Relaxed structures: F-43m BN(110) on Pnnm PtO2(100)

3 cells of BN(110) on 2 of PtO2(100), with [1-1-2] along [010]; the film is strained by +2.3% and +0.9% in the plane and −0.2% along its normal. The learned potential PET-MAD placed the film on the substrate, for up to three pairs of terminations. DFT then relaxed up to 6 Å on each side of the interface, with the rest of the substrate held and the rest of the film rigid, and the same atoms of each slab alone.

The interface (33 B, 33 N, 40 O and 20 Pt atoms), relaxed in r2SCAN+rVV10:
126
Lattice="0 4.5249 0 -6.3087 0 0 0 0 50.4" pbc="T T F"
O -3.154 1.444 7.288
O 0 1.444 7.288
Pt -4.734 2.271 8.134
Pt -1.58 2.271 8.134
O -3.156 3.373 8.751
O -0.002 3.373 8.751
O -4.73 1.1 9.726
O -1.576 1.1 9.726
Pt -6.308 4.524 10.367
Pt -3.154 4.524 10.367
O -4.73 3.445 11.019
O -1.576 3.445 11.019
O -6.307 1.188 11.981
O -3.153 1.188 11.981
Pt -4.731 2.262 12.626
Pt -1.577 2.262 12.626
O -3.154 3.347 13.255
O 0 3.347 13.255
O -4.731 1.085 14.248
O -1.577 1.085 14.248
Pt -3.154 0 14.877
Pt 0 0 14.877
O -4.731 3.44 15.506
O -1.577 3.44 15.506
O -3.154 1.178 16.498
O 0 1.178 16.498
Pt -4.731 2.262 17.128
Pt -1.577 2.262 17.128
O -3.154 3.347 17.757
O 0 3.347 17.757
O -4.731 1.085 18.749
O -1.577 1.085 18.749
Pt -3.154 0 19.378
Pt 0 0 19.378
O -4.731 3.44 20.007
O -1.577 3.44 20.007
O -3.154 1.178 21
O 0 1.178 21
Pt -4.731 2.262 21.629
Pt -1.577 2.262 21.629
O -3.154 3.347 22.258
O 0 3.347 22.258
O -4.731 1.085 23.25
O -1.577 1.085 23.25
Pt -6.308 0.005 23.875
Pt -3.152 0.002 23.872
O -4.741 3.458 24.477
O -1.571 3.455 24.532
O -3.15 1.218 25.435
O -6.284 1.173 25.493
Pt -1.569 2.236 26.133
Pt -4.715 2.283 26.097
O -3.16 3.38 26.685
O -6.296 3.266 26.826
O -1.473 0.773 27.568
O -4.583 1.215 27.695
Pt -6.117 0.178 28.4
Pt -2.977 4.309 28.478
O -4.665 3.701 29.148
O -2.409 2.558 29.166
N -2.412 0.488 30.374
B -2.993 1.956 30.358
N -4.533 1.903 30.534
B -5.092 3.295 30.466
N -0.318 3.506 30.459
B -0.915 0.307 30.583
B -0.904 2.673 31.641
B -5.066 1.135 31.673
N -0.349 1.191 31.659
N -2.453 2.706 31.675
N -4.535 4.172 31.679
B -2.987 4.188 31.66
N -2.444 0.431 32.939
B -2.981 1.939 32.944
B -5.07 3.427 32.949
N -0.345 3.438 32.947
B -0.877 0.414 32.964
N -4.551 1.92 32.974
B -5.08 1.177 34.219
N -0.348 1.177 34.219
N -2.451 2.685 34.219
B -0.874 2.685 34.219
N -4.554 4.193 34.219
B -2.977 4.193 34.219
N -2.451 0.422 35.493
B -0.874 0.422 35.493
N -4.554 1.931 35.493
B -2.977 1.931 35.493
B -5.08 3.439 35.493
N -0.348 3.439 35.493
B -5.08 1.177 36.767
N -0.348 1.177 36.767
N -2.451 2.685 36.767
B -0.874 2.685 36.767
N -4.554 4.193 36.767
B -2.977 4.193 36.767
N -2.451 0.422 38.04
B -0.874 0.422 38.04
N -4.554 1.931 38.04
B -2.977 1.931 38.04
B -5.08 3.439 38.04
N -0.348 3.439 38.04
B -5.08 1.177 39.314
N -0.348 1.177 39.314
N -2.451 2.685 39.314
B -0.874 2.685 39.314
N -4.554 4.193 39.314
B -2.977 4.193 39.314
N -2.453 0.421 40.575
B -0.877 0.419 40.561
N -4.556 1.929 40.575
B -2.98 1.927 40.561
B -5.083 3.435 40.561
N -0.35 3.437 40.575
B -5.084 1.173 41.903
N -0.336 1.198 41.887
N -2.438 2.707 41.887
B -0.878 2.682 41.903
N -4.541 4.215 41.887
B -2.981 4.19 41.903
B -0.986 0.266 42.886
B -3.089 1.774 42.886
B -5.191 3.282 42.886
N -2.417 0.484 43.097
N -4.52 1.993 43.097
N -0.314 3.501 43.097

The strained slab of F-43m BN(110) alone (33 B and 33 N atoms), relaxed in r2SCAN+rVV10:
66
Lattice="0 4.5249 0 -6.3087 0 0 0 0 25.92" pbc="T T F"
N -2.332 0.608 6.624
N -4.432 2.114 6.622
N -0.229 3.624 6.623
B -0.896 0.396 6.825
B -2.998 1.904 6.828
B -5.103 3.408 6.824
B -4.999 1.294 7.813
N -0.25 1.319 7.838
N -2.354 2.83 7.84
B -0.794 2.803 7.812
N -4.456 4.335 7.832
B -2.896 4.312 7.814
N -4.469 2.05 9.15
N -0.263 3.561 9.15
N -2.368 0.544 9.151
B -0.795 0.54 9.161
B -2.896 2.047 9.161
B -4.997 3.556 9.158
B -4.994 1.301 10.413
N -0.262 1.301 10.413
N -2.365 2.809 10.413
B -0.788 2.809 10.413
N -4.468 4.317 10.413
B -2.891 4.317 10.413
N -2.365 0.546 11.687
B -0.788 0.546 11.687
N -4.468 2.055 11.687
B -2.891 2.055 11.687
B -4.994 3.563 11.687
N -0.262 3.563 11.687
B -4.994 1.301 12.96
N -0.262 1.301 12.96
N -2.365 2.809 12.96
B -0.788 2.809 12.96
N -4.468 4.317 12.96
B -2.891 4.317 12.96
N -2.365 0.546 14.234
B -0.788 0.546 14.234
N -4.468 2.055 14.234
B -2.891 2.055 14.234
B -4.994 3.563 14.234
N -0.262 3.563 14.234
B -4.994 1.301 15.508
N -0.262 1.301 15.508
N -2.365 2.809 15.508
B -0.788 2.809 15.508
N -4.468 4.317 15.508
B -2.891 4.317 15.508
N -2.367 0.545 16.769
B -0.791 0.543 16.754
N -4.47 2.053 16.769
B -2.894 2.051 16.754
B -4.997 3.559 16.754
N -0.264 3.562 16.769
B -4.998 1.298 18.096
N -0.249 1.322 18.081
N -2.352 2.831 18.081
B -0.792 2.806 18.096
N -4.455 4.339 18.081
B -2.895 4.314 18.096
B -0.9 0.39 19.079
B -3.002 1.898 19.079
B -5.105 3.406 19.079
N -2.33 0.608 19.291
N -4.433 2.117 19.291
N -0.228 3.625 19.291
